Relaxed structures from a DFT study of one He atom in amorphous Al3O3N

They can include metastable forms, forms that only their symmetry keeps from distorting, and reference structures, such as a clean host or a free molecule. Many lattices were held, and may come from another functional. Learned potentials proposed many of the starting structures, and made any amorphous part.

A cell of the film with one added He (48 Al, 1 He, 16 N and 48 O atoms), relaxed in r2SCAN+rVV10:
113
Lattice="10.8523 -0.1464 0.0521 -0.1467 10.4098 0.0056 0.0527 0.005 10.5906" pbc="T T T"
Al 4.693 2.758 0.024
Al 7.657 1.541 0.07
O 4.066 1.11 0.248
N 0.294 4.309 0.165
Al 2.426 0.381 0.399
O 9.176 2.325 0.46
O 5.611 9.636 0.644
N 0.857 1.224 0.794
Al 1.996 4.573 0.802
Al 3.166 7.538 0.845
N 4.8 6.631 0.887
Al 10.197 -0.1 1.039
Al 0.652 7.249 1.077
N 9.907 6.219 1.264
O 7.685 8.057 1.399
O 5.049 3.421 1.632
N 2.96 9.371 1.614
O 7.123 1.728 1.78
N 2.061 6.26 1.801
N -0.024 8.89 1.78
Al 6.148 7.334 1.922
Al 4.825 5.156 2.049
Al 10.217 4.484 2.105
Al 9.267 7.704 2.129
Al 4.711 9.86 2.222
Al 8.817 2.206 2.258
O 2.13 3.615 2.287
Al 1.145 2.185 2.418
O 8.46 3.998 2.399
O 9.235 0.373 2.455
O 6.384 5.761 2.665
Al 5.845 2.306 2.832
O 10.433 2.7 2.754
He 8.356 6.232 2.755
Al 1.5 9.493 2.861
O 5.536 8.503 3.126
O 5.21 0.736 3.419
O 1.546 0.834 3.411
O 3.851 5.143 3.52
Al 2.013 5.338 3.518
Al 7.426 4.714 3.622
O 0.208 5.008 3.638
O 8.711 8.084 3.821
Al 8.706 9.846 3.893
N 6.166 3.471 4.256
O 7.689 0.509 4.634
N 1.587 9.097 4.644
O 8.748 5.312 4.699
Al 4.478 4.085 4.786
Al 5.644 7.982 4.82
Al 0.904 0.489 5.05
O 8.672 2.853 4.992
Al 10.063 4.036 5.001
O 3.352 2.863 5.133
O 6.736 6.683 5.114
O 9.923 10.213 5.084
Al 5.926 0.424 5.245
Al 8.606 6.962 5.3
O 4.016 7.808 5.343
N 1.923 5.987 5.391
O 0.136 2.2 5.471
Al 9.186 1.269 5.574
Al 1.058 7.651 5.662
Al 7.123 3.111 5.84
Al 3.054 9.251 5.791
O 4.163 0.33 5.923
O 6.18 9.213 5.941
O 4.765 5.155 6.148
O 10.191 7.506 6.082
Al 3.521 6.417 6.375
O 6.35 1.667 6.487
Al 3.151 1.857 6.502
O 1.771 0.659 6.681
Al 6.364 5.874 6.723
N 10.418 4.302 6.874
Al 1.351 4.978 6.858
O 8.157 6.708 7.096
Al 0.049 2.629 7.249
N 7.276 4.309 7.179
N 2.115 8.353 7.198
O 9.144 1.437 7.303
O 1.884 3.287 7.399
O 5.449 7.16 7.599
Al 8.976 5.16 7.7
Al 6.486 8.736 7.726
O 8.238 9.213 7.746
Al 9.531 7.908 7.754
O 4.151 2.424 7.957
N 2.731 5.707 8.016
Al 1.424 9.88 8.017
Al 5.696 1.523 8.103
O 10.605 9.322 8.363
Al 9.431 0.141 8.502
Al 3.254 3.977 8.456
O 5.49 10.187 8.485
O 10.06 6.49 8.75
Al 2.484 7.383 8.714
O 0.078 1.754 8.807
Al 6.922 4.05 8.977
O 5.519 5.026 9.315
O 2.553 10.196 9.342
O 8.537 4.621 9.437
Al 5.361 6.782 9.545
O 6.745 7.939 9.455
N 6.389 2.367 9.621
O 3.978 8.048 9.591
Al 4.385 9.836 9.839
O 3.247 3.769 10.238
Al 9.927 5.436 10.188
O 1.667 7.547 10.241
N 8.724 -0.059 10.286
Al 0.022 2.547 10.353
Al 7.297 9.084 10.623

A cell of the film with one added He (48 Al, 1 He, 16 N and 48 O atoms), relaxed in r2SCAN+rVV10:
113
Lattice="10.8685 0.0318 0.322 0.03 10.8034 -0.1693 0.3227 -0.1764 10.2041" pbc="T T T"
Al 0.632 2.005 0.18
O 0.326 8.614 0.168
Al 6.069 8.902 0.344
Al 3.51 8.381 0.389
Al 9.294 10.252 0.432
O 7.81 0.487 0.473
Al 8.409 2.183 0.549
O 2.671 4.524 0.564
Al 7.171 4.749 0.639
Al 1.629 6.016 0.581
N 10.608 5.928 0.985
N 9.937 2.916 1.148
O 4.576 9.628 1.07
Al 5.542 2.019 1.535
N 7.086 3.116 1.53
N 2.44 7.351 1.598
O 7.624 6.11 1.669
O 1.474 10.125 1.73
Al 0.799 8.426 1.911
N 6.927 8.758 1.932
N 1.325 2.366 2.038
Al 2.676 3.591 2.047
O 9.429 10.265 2.182
O 4.318 3.021 2.448
Al 9.333 6.129 2.418
Al 5.462 9.632 2.666
O 5.509 0.714 2.805
Al 6.416 7.036 2.781
Al 1.636 0.787 2.916
O 5.2 5.612 2.86
Al 10.511 3.154 3.037
Al 3.562 6.533 3.006
N 10.055 7.749 2.963
Al 8.43 8.9 3.006
Al 7.93 3.259 3.169
O 9.131 4.581 3.244
O 2.496 4.969 3.177
O 4.753 7.98 3.192
O 9.114 1.994 3.481
Al 5.034 4.068 3.744
Al 9.643 0.363 3.91
O 2.94 0.401 4.046
O 7.652 7.415 4.014
N 0.435 0.642 4.344
O 6.586 3.302 4.322
Al 4.617 0.615 4.368
N 0.218 3.705 4.435
O 5.453 9.884 4.538
O 0.815 8.608 4.619
N 8.916 9.767 4.661
Al 9.988 8.197 4.773
Al 2.019 4.366 4.892
O 3.414 6.831 4.876
Al 4.639 8.324 5.114
Al 1.671 10.272 5.062
N 4.016 4.24 5.263
Al 0.47 2.152 5.441
O 3.026 9.174 5.45
He 7.549 5.066 5.492
O 5.804 6.802 5.469
Al 1.925 7.557 5.523
O 4.957 1.695 5.675
Al 10.357 5.152 5.72
O 9.398 6.787 5.756
O 8.227 1.579 5.937
Al 6.608 2.315 5.871
O 2.089 2.678 5.887
N 1.188 5.768 5.894
Al 7.479 7.23 5.858
Al 4.496 5.8 6.04
Al 8.185 10.515 6.192
Al 3.739 2.814 6.388
O 7.295 8.911 6.578
O 1.46 10.512 6.86
O 9.34 4.343 7.005
O 4.662 8.425 7.011
O 10.427 1.798 7.264
O 6.783 3.261 7.327
O 1.857 7.91 7.261
O 6.738 0.41 7.41
Al 8.791 2.628 7.367
Al 3.022 9.304 7.432
Al 5.729 9.754 7.399
Al 1.205 6.362 7.625
O 9.302 10.039 7.608
O 4.604 5.606 7.737
O 4.174 -0.091 7.9
N 7.545 6.781 7.929
Al 10.779 0.245 8.13
N 3.905 2.901 8.223
Al 8.891 5.594 8.18
Al 8.204 8.599 8.224
O 10.407 6.511 8.548
Al 5.692 3.24 8.748
Al 5.888 6.241 8.691
O 8.371 2.018 8.981
Al 2.703 4.024 9.02
O 2.118 5.728 8.964
O 6.746 9.526 9.008
Al 3.975 1.189 9.076
Al 7.116 0.662 9.181
O 1.08 3.291 9.183
O 2.946 9.047 9.325
O 8.899 4.615 9.675
O 6.187 4.702 9.67
O 9.081 8.483 9.846
N 5.634 1.62 9.88
N 10.971 0.219 9.983
O 2.532 0.901 10.015
O 5.352 7.354 9.983
Al 1.67 10.051 10.074
Al 10.382 7.275 10.158
Al 10.546 4.173 10.297

A cell of the film with one added He (48 Al, 1 He, 16 N and 48 O atoms), relaxed in r2SCAN+rVV10:
113
Lattice="10.8685 0.0318 0.322 0.03 10.8034 -0.1693 0.3227 -0.1764 10.2041" pbc="T T T"
Al 0.625 2.007 0.166
O 0.327 8.613 0.158
Al 6.077 8.885 0.349
Al 3.513 8.38 0.39
Al 9.276 10.25 0.438
O 7.793 0.488 0.487
Al 8.413 2.18 0.556
O 2.673 4.524 0.562
Al 7.178 4.75 0.636
Al 1.631 6.018 0.577
N 10.609 5.935 0.979
N 9.939 2.922 1.148
O 4.592 9.607 1.084
Al 5.563 2.027 1.55
N 7.099 3.125 1.542
He 3.477 0.807 1.623
N 2.439 7.355 1.597
O 7.633 6.106 1.671
O 1.468 10.135 1.721
Al 0.799 8.434 1.901
N 6.937 8.751 1.935
N 1.335 2.363 2.03
Al 2.685 3.596 2.05
O 9.424 10.272 2.186
Al 9.343 6.14 2.414
O 4.334 3.031 2.461
Al 5.483 9.631 2.677
O 5.544 0.718 2.828
O 5.195 5.623 2.845
Al 6.422 7.033 2.785
Al 1.627 0.787 2.929
Al 10.525 3.153 3.033
Al 3.562 6.54 3.006
N 10.062 7.757 2.966
Al 8.435 8.903 3.01
Al 7.947 3.294 3.18
O 2.495 4.976 3.175
O 4.76 7.983 3.206
O 9.162 4.599 3.252
O 9.114 2.008 3.487
Al 5.041 4.095 3.749
Al 9.634 0.372 3.916
O 7.655 7.419 4.016
O 2.941 0.407 4.061
O 6.619 3.4 4.348
N 0.43 0.639 4.351
Al 4.626 0.613 4.381
N 0.228 3.694 4.433
O 0.808 8.609 4.637
O 5.457 9.881 4.553
N 8.911 9.771 4.664
Al 9.983 8.198 4.779
Al 2.016 4.365 4.891
O 3.419 6.83 4.882
Al 4.64 8.318 5.115
Al 1.667 10.269 5.072
N 4.007 4.242 5.26
Al 0.47 2.15 5.449
O 5.821 6.755 5.468
Al 1.924 7.553 5.525
O 3.025 9.17 5.454
O 4.98 1.718 5.662
Al 10.341 5.141 5.698
O 9.384 6.773 5.749
O 8.208 1.582 5.936
Al 6.617 2.371 5.855
O 2.089 2.672 5.899
N 1.174 5.767 5.885
Al 7.483 7.208 5.859
Al 4.494 5.791 6.051
Al 8.172 10.514 6.194
Al 3.741 2.815 6.383
O 7.292 8.898 6.575
O 1.452 10.506 6.868
O 9.307 4.341 6.975
O 4.668 8.408 7.006
O 10.415 1.796 7.266
O 6.785 3.266 7.342
O 1.862 7.899 7.265
O 6.742 0.395 7.427
Al 8.776 2.624 7.371
Al 3.024 9.296 7.431
Al 5.733 9.74 7.398
Al 1.199 6.353 7.618
O 9.298 10.03 7.604
O 4.593 5.6 7.747
O 4.179 -0.1 7.885
N 7.54 6.775 7.933
Al 10.767 0.24 8.131
N 3.909 2.902 8.217
Al 8.884 5.586 8.165
Al 8.199 8.595 8.222
O 10.401 6.507 8.537
Al 5.885 6.233 8.693
Al 5.69 3.235 8.758
O 8.365 2.013 8.99
Al 2.703 4.024 9.015
O 2.113 5.726 8.961
O 6.743 9.513 9.014
Al 3.968 1.188 9.05
Al 7.105 0.657 9.191
O 1.074 3.298 9.175
O 2.952 9.053 9.328
O 8.9 4.612 9.664
O 6.185 4.697 9.677
O 9.076 8.48 9.847
O 2.493 0.903 9.938
N 5.621 1.617 9.893
N 10.944 0.218 9.985
O 5.351 7.345 9.985
Al 10.381 7.275 10.146
Al 1.653 10.052 10.056
Al 10.545 4.178 10.294

A cell of the film with one added He (48 Al, 1 He, 16 N and 48 O atoms), relaxed in r2SCAN+rVV10:
113
Lattice="10.8685 0.0318 0.322 0.03 10.8034 -0.1693 0.3227 -0.1764 10.2041" pbc="T T T"
Al 0.635 2.003 0.189
O 0.331 8.612 0.16
Al 6.049 8.912 0.345
Al 3.502 8.378 0.391
Al 9.291 10.254 0.432
O 7.808 0.49 0.474
Al 8.409 2.186 0.56
O 2.678 4.508 0.571
Al 7.174 4.749 0.643
Al 1.636 6.002 0.584
N 10.616 5.924 0.984
O 4.559 9.629 1.08
N 9.939 2.92 1.155
Al 5.55 2.021 1.541
N 7.092 3.123 1.547
N 2.438 7.345 1.598
O 7.63 6.11 1.673
O 1.474 10.121 1.727
Al 0.8 8.423 1.904
N 6.921 8.765 1.921
N 1.333 2.357 2.04
Al 2.685 3.582 2.058
O 9.418 10.276 2.185
Al 9.342 6.133 2.407
O 4.331 3.022 2.465
Al 5.458 9.635 2.669
O 5.516 0.715 2.809
O 5.197 5.62 2.846
Al 6.417 7.041 2.776
Al 1.641 0.778 2.919
N 10.046 7.759 2.942
Al 10.52 3.149 3.036
Al 3.563 6.533 3.004
Al 8.42 8.914 3.004
Al 7.942 3.288 3.185
O 2.496 4.969 3.177
O 4.754 7.983 3.198
O 9.154 4.597 3.255
O 9.112 2.003 3.491
Al 5.042 4.089 3.752
Al 9.642 0.369 3.915
O 2.945 0.393 4.049
O 7.639 7.452 4.011
N 0.437 0.635 4.345
Al 4.621 0.618 4.371
O 6.614 3.389 4.354
N 0.226 3.69 4.431
O 5.453 9.885 4.543
O 0.822 8.581 4.6
Al 9.984 8.182 4.748
N 8.926 9.771 4.675
Al 2.015 4.36 4.891
O 3.43 6.825 4.877
Al 4.642 8.32 5.111
Al 1.658 10.255 5.065
N 4.007 4.241 5.264
Al 0.473 2.146 5.441
O 5.829 6.757 5.466
Al 1.935 7.537 5.516
O 3.021 9.17 5.456
O 4.972 1.717 5.657
Al 10.333 5.135 5.69
O 9.373 6.754 5.712
O 8.213 1.592 5.938
Al 6.611 2.361 5.867
O 2.092 2.666 5.895
N 1.169 5.76 5.878
Al 7.487 7.22 5.855
Al 4.506 5.789 6.05
Al 8.165 10.535 6.194
Al 3.741 2.812 6.388
O 7.301 8.911 6.579
O 1.406 10.468 6.863
O 9.303 4.35 6.976
O 4.68 8.417 6.997
He 10.557 8.395 7.14
O 10.424 1.822 7.265
O 6.782 3.274 7.341
O 1.927 7.849 7.262
O 6.71 0.422 7.405
Al 8.778 2.637 7.369
Al 3.027 9.28 7.431
Al 5.72 9.763 7.39
Al 1.225 6.321 7.619
O 4.61 5.602 7.745
O 9.216 10.147 7.671
O 4.156 -0.097 7.891
N 7.552 6.791 7.94
Al 10.751 0.276 8.145
N 3.911 2.893 8.223
Al 8.889 5.59 8.175
Al 8.174 8.623 8.235
O 10.428 6.467 8.554
Al 5.893 6.241 8.697
Al 5.692 3.24 8.759
O 8.371 2.033 8.989
Al 2.707 4.002 9.03
O 2.13 5.703 8.97
O 6.724 9.534 9.01
Al 3.981 1.181 9.076
Al 7.129 0.663 9.17
O 1.08 3.28 9.185
O 2.947 9.046 9.323
O 8.899 4.612 9.673
O 6.186 4.704 9.68
O 9.097 8.485 9.827
N 5.639 1.618 9.885
N 10.97 0.225 9.993
O 2.535 0.899 10.014
O 5.346 7.357 9.983
Al 10.392 7.268 10.149
Al 1.671 10.052 10.069
Al 10.547 4.172 10.293

A cell of the film with one added He (48 Al, 1 He, 16 N and 48 O atoms), relaxed in r2SCAN+rVV10:
113
Lattice="10.8685 0.0318 0.322 0.03 10.8034 -0.1693 0.3227 -0.1764 10.2041" pbc="T T T"
Al 0.636 2.005 0.182
O 0.319 8.622 0.168
Al 6.064 8.888 0.342
Al 3.503 8.359 0.366
Al 9.294 10.248 0.44
O 7.809 0.484 0.482
Al 8.413 2.179 0.561
O 2.671 4.523 0.559
Al 7.175 4.744 0.643
Al 1.626 6.012 0.575
N 10.607 5.932 0.976
O 4.56 9.602 1.047
N 9.941 2.92 1.155
Al 5.522 2.031 1.53
N 7.091 3.112 1.55
N 2.435 7.348 1.589
O 7.628 6.111 1.669
O 1.474 10.128 1.732
Al 0.8 8.428 1.908
N 6.912 8.771 1.939
N 1.341 2.365 2.037
Al 2.683 3.601 2.05
O 9.415 10.278 2.193
Al 9.34 6.142 2.41
O 4.331 3.058 2.45
Al 5.418 9.63 2.647
O 5.377 0.706 2.753
O 5.198 5.629 2.85
Al 6.415 7.044 2.78
Al 1.637 0.786 2.923
Al 10.534 3.157 3.041
Al 3.556 6.536 3.004
N 10.056 7.758 2.96
Al 8.425 8.905 3.016
Al 7.96 3.292 3.18
O 2.488 4.98 3.176
O 4.737 7.985 3.197
O 9.163 4.604 3.253
O 9.143 2.017 3.497
Al 5.053 4.095 3.748
Al 9.656 0.369 3.921
He 7.28 0.652 3.869
O 7.648 7.429 4.011
O 2.919 0.396 4.077
O 6.626 3.379 4.346
N 0.437 0.642 4.353
Al 4.597 0.615 4.368
N 0.233 3.697 4.437
O 5.447 9.89 4.524
O 0.822 8.601 4.616
N 8.935 9.764 4.676
Al 9.993 8.195 4.773
Al 2.02 4.366 4.893
O 3.423 6.827 4.883
Al 4.641 8.324 5.11
Al 1.668 10.267 5.069
N 4.015 4.241 5.257
Al 0.477 2.15 5.449
O 5.825 6.761 5.464
Al 1.929 7.549 5.522
O 3.027 9.169 5.457
O 4.984 1.712 5.651
Al 10.344 5.142 5.699
O 9.386 6.771 5.741
Al 6.623 2.363 5.868
O 2.096 2.674 5.896
N 1.177 5.767 5.885
Al 7.488 7.214 5.855
O 8.224 1.587 5.952
Al 4.501 5.792 6.046
Al 8.193 10.511 6.204
Al 3.749 2.813 6.382
O 7.3 8.901 6.577
O 1.457 10.504 6.867
O 9.314 4.342 6.98
O 4.673 8.413 7.001
O 10.431 1.799 7.273
O 6.785 3.272 7.343
O 1.859 7.899 7.259
O 6.746 0.398 7.422
Al 8.792 2.625 7.376
Al 3.023 9.296 7.427
Al 5.736 9.745 7.4
Al 1.198 6.354 7.617
O 9.305 10.035 7.62
O 4.6 5.596 7.743
O 4.178 -0.1 7.895
N 7.545 6.775 7.932
Al 10.779 0.243 8.138
N 3.907 2.895 8.218
Al 8.886 5.585 8.17
Al 8.202 8.593 8.227
O 10.401 6.509 8.539
Al 5.892 6.227 8.689
Al 5.688 3.237 8.754
O 8.374 2.016 8.992
Al 2.704 4.02 9.014
O 2.113 5.722 8.958
O 6.746 9.516 9.011
Al 3.977 1.182 9.069
Al 7.117 0.658 9.188
O 1.08 3.288 9.182
O 2.938 9.04 9.314
O 8.899 4.609 9.669
O 6.186 4.694 9.679
N 5.633 1.622 9.879
O 9.077 8.479 9.852
N 10.969 0.221 9.991
O 2.533 0.897 10.008
O 5.352 7.337 9.976
Al 10.383 7.276 10.149
Al 1.672 10.052 10.072
Al 10.546 4.172 10.295

A cell of the film with one added He (48 Al, 1 He, 16 N and 48 O atoms), relaxed in r2SCAN+rVV10:
113
Lattice="10.8685 0.0318 0.322 0.03 10.8034 -0.1693 0.3227 -0.1764 10.2041" pbc="T T T"
O 0.344 8.618 0.149
Al 0.618 2.004 0.199
Al 3.54 8.419 0.388
Al 6.104 8.928 0.351
Al 9.286 10.266 0.441
O 7.798 0.498 0.49
O 2.65 4.503 0.546
Al 8.41 2.189 0.571
Al 1.632 6.008 0.554
Al 7.191 4.755 0.651
N 10.61 5.938 0.977
O 4.605 9.657 1.073
N 9.932 2.932 1.176
Al 5.551 2.035 1.538
N 7.097 3.132 1.556
N 2.459 7.352 1.561
O 7.645 6.121 1.672
O 1.487 10.13 1.732
Al 0.816 8.428 1.888
N 6.944 8.777 1.944
N 1.332 2.364 2.045
Al 2.681 3.596 2.046
O 9.438 10.285 2.187
O 4.329 3.04 2.45
Al 9.349 6.151 2.421
Al 5.48 9.651 2.674
O 5.524 0.736 2.818
O 5.207 5.633 2.847
Al 6.431 7.051 2.781
Al 1.648 0.788 2.926
Al 10.525 3.158 3.046
Al 3.572 6.547 2.995
N 10.079 7.767 2.961
Al 8.446 8.917 3.012
Al 7.95 3.299 3.192
O 2.498 4.988 3.161
O 4.757 8 3.192
O 9.159 4.614 3.275
O 9.118 2.014 3.502
Al 5.048 4.094 3.738
Al 9.65 0.38 3.92
O 7.673 7.431 4.007
O 2.954 0.407 4.057
N 0.446 0.646 4.352
Al 4.632 0.627 4.379
O 6.62 3.4 4.357
N 0.236 3.701 4.433
O 5.464 9.894 4.548
O 0.825 8.616 4.643
N 8.929 9.78 4.667
Al 10.002 8.208 4.774
Al 2.021 4.378 4.883
O 3.437 6.836 4.883
Al 4.65 8.33 5.115
Al 1.674 10.275 5.073
N 4.008 4.247 5.245
Al 0.478 2.158 5.447
O 5.837 6.791 5.451
Al 1.942 7.559 5.528
O 3.034 9.181 5.462
O 4.985 1.726 5.665
Al 10.339 5.151 5.68
O 9.394 6.786 5.741
O 8.227 1.595 5.938
Al 6.626 2.368 5.87
O 2.093 2.684 5.898
N 1.171 5.783 5.863
Al 7.501 7.232 5.854
Al 4.542 5.783 6.031
Al 8.19 10.529 6.194
Al 3.745 2.823 6.379
O 7.306 8.918 6.575
O 1.464 10.512 6.876
O 9.32 4.353 6.973
O 4.678 8.426 7.009
O 10.428 1.806 7.265
O 1.881 7.893 7.275
O 6.752 0.417 7.417
Al 8.788 2.636 7.377
O 6.804 3.267 7.353
Al 3.024 9.325 7.431
Al 5.743 9.762 7.395
Al 1.177 6.351 7.597
O 9.314 10.047 7.609
O 4.752 5.512 7.706
O 4.189 -0.078 7.885
N 7.57 6.8 7.929
Al 10.78 0.259 8.139
N 3.895 2.897 8.214
Al 8.897 5.596 8.164
Al 8.216 8.616 8.222
O 10.395 6.535 8.534
Al 5.668 3.294 8.74
Al 5.947 6.245 8.709
He 3.594 7.114 8.656
O 2.049 5.637 8.923
O 8.396 2.019 8.997
Al 2.647 3.954 9.014
O 6.759 9.542 9.007
Al 3.985 1.193 9.075
Al 7.115 0.685 9.183
O 1.033 3.241 9.175
O 2.967 9.115 9.338
O 8.905 4.618 9.664
O 6.202 4.716 9.702
N 5.637 1.649 9.882
O 9.081 8.498 9.855
N 10.964 0.23 9.996
O 2.53 0.929 10.011
O 5.401 7.375 9.996
Al 10.384 7.288 10.149
Al 1.673 10.076 10.078
Al 10.54 4.174 10.302

A cell of the film with one added He (48 Al, 1 He, 16 N and 48 O atoms), relaxed in r2SCAN+rVV10:
113
Lattice="10.8685 0.0318 0.322 0.03 10.8034 -0.1693 0.3227 -0.1764 10.2041" pbc="T T T"
Al 0.63 1.991 0.153
O 0.33 8.59 0.152
Al 3.492 8.308 0.384
Al 6.059 8.842 0.361
Al 9.278 10.238 0.424
O 7.798 0.48 0.469
Al 8.416 2.171 0.542
O 2.67 4.493 0.548
Al 7.176 4.735 0.627
Al 1.622 5.982 0.58
N 10.604 5.912 0.971
N 9.945 2.905 1.137
O 4.564 9.467 1.171
Al 5.558 2.014 1.516
N 7.1 3.109 1.53
N 2.431 7.31 1.605
O 7.636 6.082 1.671
O 1.481 10.106 1.704
Al 0.801 8.407 1.895
N 6.944 8.72 1.934
N 1.338 2.335 2.016
Al 2.688 3.563 2.034
O 9.426 10.25 2.172
O 4.333 2.998 2.445
Al 9.346 6.116 2.407
Al 5.486 9.579 2.699
O 5.51 0.679 2.772
O 5.202 5.587 2.832
Al 6.431 6.999 2.794
Al 1.642 0.759 2.903
Al 10.528 3.129 3.023
Al 3.569 6.505 3.011
N 10.062 7.734 2.957
Al 8.442 8.878 3
Al 7.952 3.272 3.165
O 9.166 4.576 3.246
O 2.499 4.942 3.164
O 4.786 7.93 3.246
O 9.117 1.984 3.473
Al 5.045 4.06 3.733
Al 9.64 0.348 3.901
O 2.945 0.377 4.037
O 7.662 7.396 4.022
N 0.438 0.613 4.326
Al 4.626 0.599 4.343
O 6.624 3.371 4.331
N 0.229 3.671 4.422
O 5.458 9.87 4.549
O 0.812 8.58 4.618
N 8.916 9.75 4.656
Al 9.984 8.173 4.77
Al 2.018 4.337 4.88
O 3.42 6.795 4.887
Al 1.671 10.242 5.05
Al 4.645 8.292 5.121
N 4.012 4.214 5.241
Al 0.475 2.12 5.427
O 3.026 9.141 5.437
O 5.828 6.73 5.48
Al 1.925 7.526 5.515
O 4.988 1.697 5.631
Al 10.347 5.118 5.691
O 9.393 6.752 5.747
Al 6.623 2.35 5.841
O 8.214 1.562 5.923
O 2.096 2.638 5.87
N 1.179 5.738 5.883
Al 7.488 7.192 5.863
Al 4.499 5.756 6.037
Al 8.175 10.497 6.184
Al 3.745 2.786 6.356
O 7.285 8.889 6.573
O 1.447 10.479 6.847
O 9.313 4.324 6.968
O 4.667 8.4 7.006
O 10.424 1.774 7.245
O 6.791 3.259 7.318
O 1.859 7.882 7.252
O 6.744 0.386 7.418
Al 8.788 2.608 7.353
Al 3.018 9.284 7.41
Al 5.722 9.744 7.38
Al 1.201 6.337 7.613
O 9.29 10.019 7.602
O 4.599 5.572 7.735
O 4.157 -0.084 7.825
N 7.547 6.767 7.924
Al 10.768 0.221 8.117
N 3.904 2.908 8.185
Al 8.888 5.573 8.156
Al 8.183 8.591 8.225
O 10.404 6.488 8.533
Al 5.689 3.254 8.728
Al 5.89 6.223 8.669
Al 3.967 1.208 9.011
O 8.387 2.003 8.972
Al 2.699 4.014 8.997
O 2.117 5.718 8.961
O 6.71 9.508 9.027
Al 7.111 0.667 9.174
O 1.071 3.285 9.156
O 2.953 9.017 9.318
O 8.899 4.599 9.656
O 6.195 4.7 9.66
N 5.64 1.663 9.849
O 9.074 8.467 9.839
O 2.51 0.903 9.944
He 4.465 10.551 9.907
N 10.957 0.197 9.972
O 5.341 7.315 9.959
Al 1.663 10.03 10.048
Al 10.38 7.258 10.14
Al 10.543 4.16 10.28

A cell of the film with one added He (48 Al, 1 He, 16 N and 48 O atoms), relaxed in r2SCAN+rVV10:
113
Lattice="10.7521 0.0574 -0.0054 0.0575 10.6092 -0.0894 -0.0056 -0.0897 10.7715" pbc="T T T"
Al 10.288 10.415 0.109
Al 5.243 0.332 0.288
He 0.438 5.445 0.314
O 6.846 1.046 0.604
O 8.491 3.991 0.65
O 8.926 6.697 0.649
O 0.202 8.557 0.618
Al 7.066 2.808 0.673
O 4.344 7.019 0.791
O 5.857 9.456 1.008
Al 2.514 0.344 1.35
O 4.068 1.276 1.289
Al 5.538 5.578 1.447
O 9.21 0.266 1.58
Al 1.387 2.982 1.748
N 2.949 3.99 1.75
O 3.062 9.297 1.679
Al 7.481 10.305 1.665
N 5.911 3.663 1.81
Al 1.442 8.42 1.843
Al 4.655 8.436 1.828
Al 4.343 2.809 2.234
Al 9.082 4.167 2.272
O 6.7 6.6 2.326
O 1.755 6.813 2.283
Al 8.378 7.11 2.326
O 8.421 8.844 2.411
O 0.05 3.751 2.505
O 1.79 1.454 2.579
Al 2.775 5.56 2.857
O 0.737 9.675 2.868
O 4.475 5.858 3.073
Al 9.702 10.02 3.067
O 6.732 0.332 3.233
O 8.233 2.948 3.201
N 9.243 5.741 3.326
O 5.183 8.48 3.538
Al 6.519 3.314 3.662
Al 1.045 0.536 3.968
O 10.101 1.067 3.953
O 4.834 2.594 3.967
Al 10.751 4.872 3.964
Al 5.776 6.726 4.04
Al 5.729 10.066 4.16
N 1.713 5.186 4.479
Al 9.061 2.247 4.688
N 6.616 4.821 4.676
O 7.434 7.43 4.727
O 9.595 9.316 4.726
O 4.119 0.179 4.809
Al 8.136 5.791 4.819
O 10.092 3.707 5.175
O 2.931 7.853 5.212
O 2.221 2.093 5.327
Al 4.095 1.986 5.476
O 7.529 2.078 5.541
Al 8.096 8.851 5.519
Al 3.112 9.573 5.492
N 1.424 10.246 5.478
Al 2.208 3.847 5.637
Al 1.741 6.67 5.574
O 6.711 9.984 5.691
O 5.134 6.565 5.791
Al 5.429 4.831 6.062
Al 10.719 9.263 6.235
N 3.857 3.939 6.363
O 8.913 5.797 6.398
O 0.351 7.369 6.378
Al 6.75 0.973 6.619
Al 1.321 1.088 6.677
O 10.436 1.68 6.719
Al 4.033 7.384 6.817
O 5.032 1.466 6.993
Al 10.385 3.413 6.966
O 4.048 9.197 6.983
N 9.008 8.795 7.115
O 1.306 4.014 7.205
O 2.513 6.41 7.265
O 6.299 4.565 7.615
Al 9.471 7.074 7.559
Al 8.043 4.908 7.685
O 1.014 9.328 7.895
Al 2.937 4.541 7.991
O 7.707 0.698 8.099
N 9.133 3.621 8.213
Al 1.357 7.611 8.214
N 2.11 1.211 8.311
Al 3.94 1.554 8.521
Al 4.979 9.141 8.507
Al 8.199 9.63 8.49
N 4.753 7.244 8.569
N 8.162 6.381 8.823
Al 8.512 2.099 8.924
O 10.68 6.983 8.931
O 6.678 8.841 8.886
Al 2.249 10.03 9.133
N 4.007 3.302 9.247
Al 5.728 4.03 9.242
Al 6.448 6.976 9.163
N 4.254 -0.036 9.523
O 2.462 8.209 9.523
Al 0.863 1.61 9.691
O 6.937 2.788 9.656
O 2.68 5.414 9.67
O 9.86 1.295 9.804
O 9.14 9.277 9.922
Al 3.597 6.923 9.958
Al 9.843 7.678 10.35
N 6.212 5.447 10.392
Al 8.084 5.38 10.438
Al 2.87 3.918 10.616
N 1.317 0.149 10.742
O 1.331 2.976 10.713
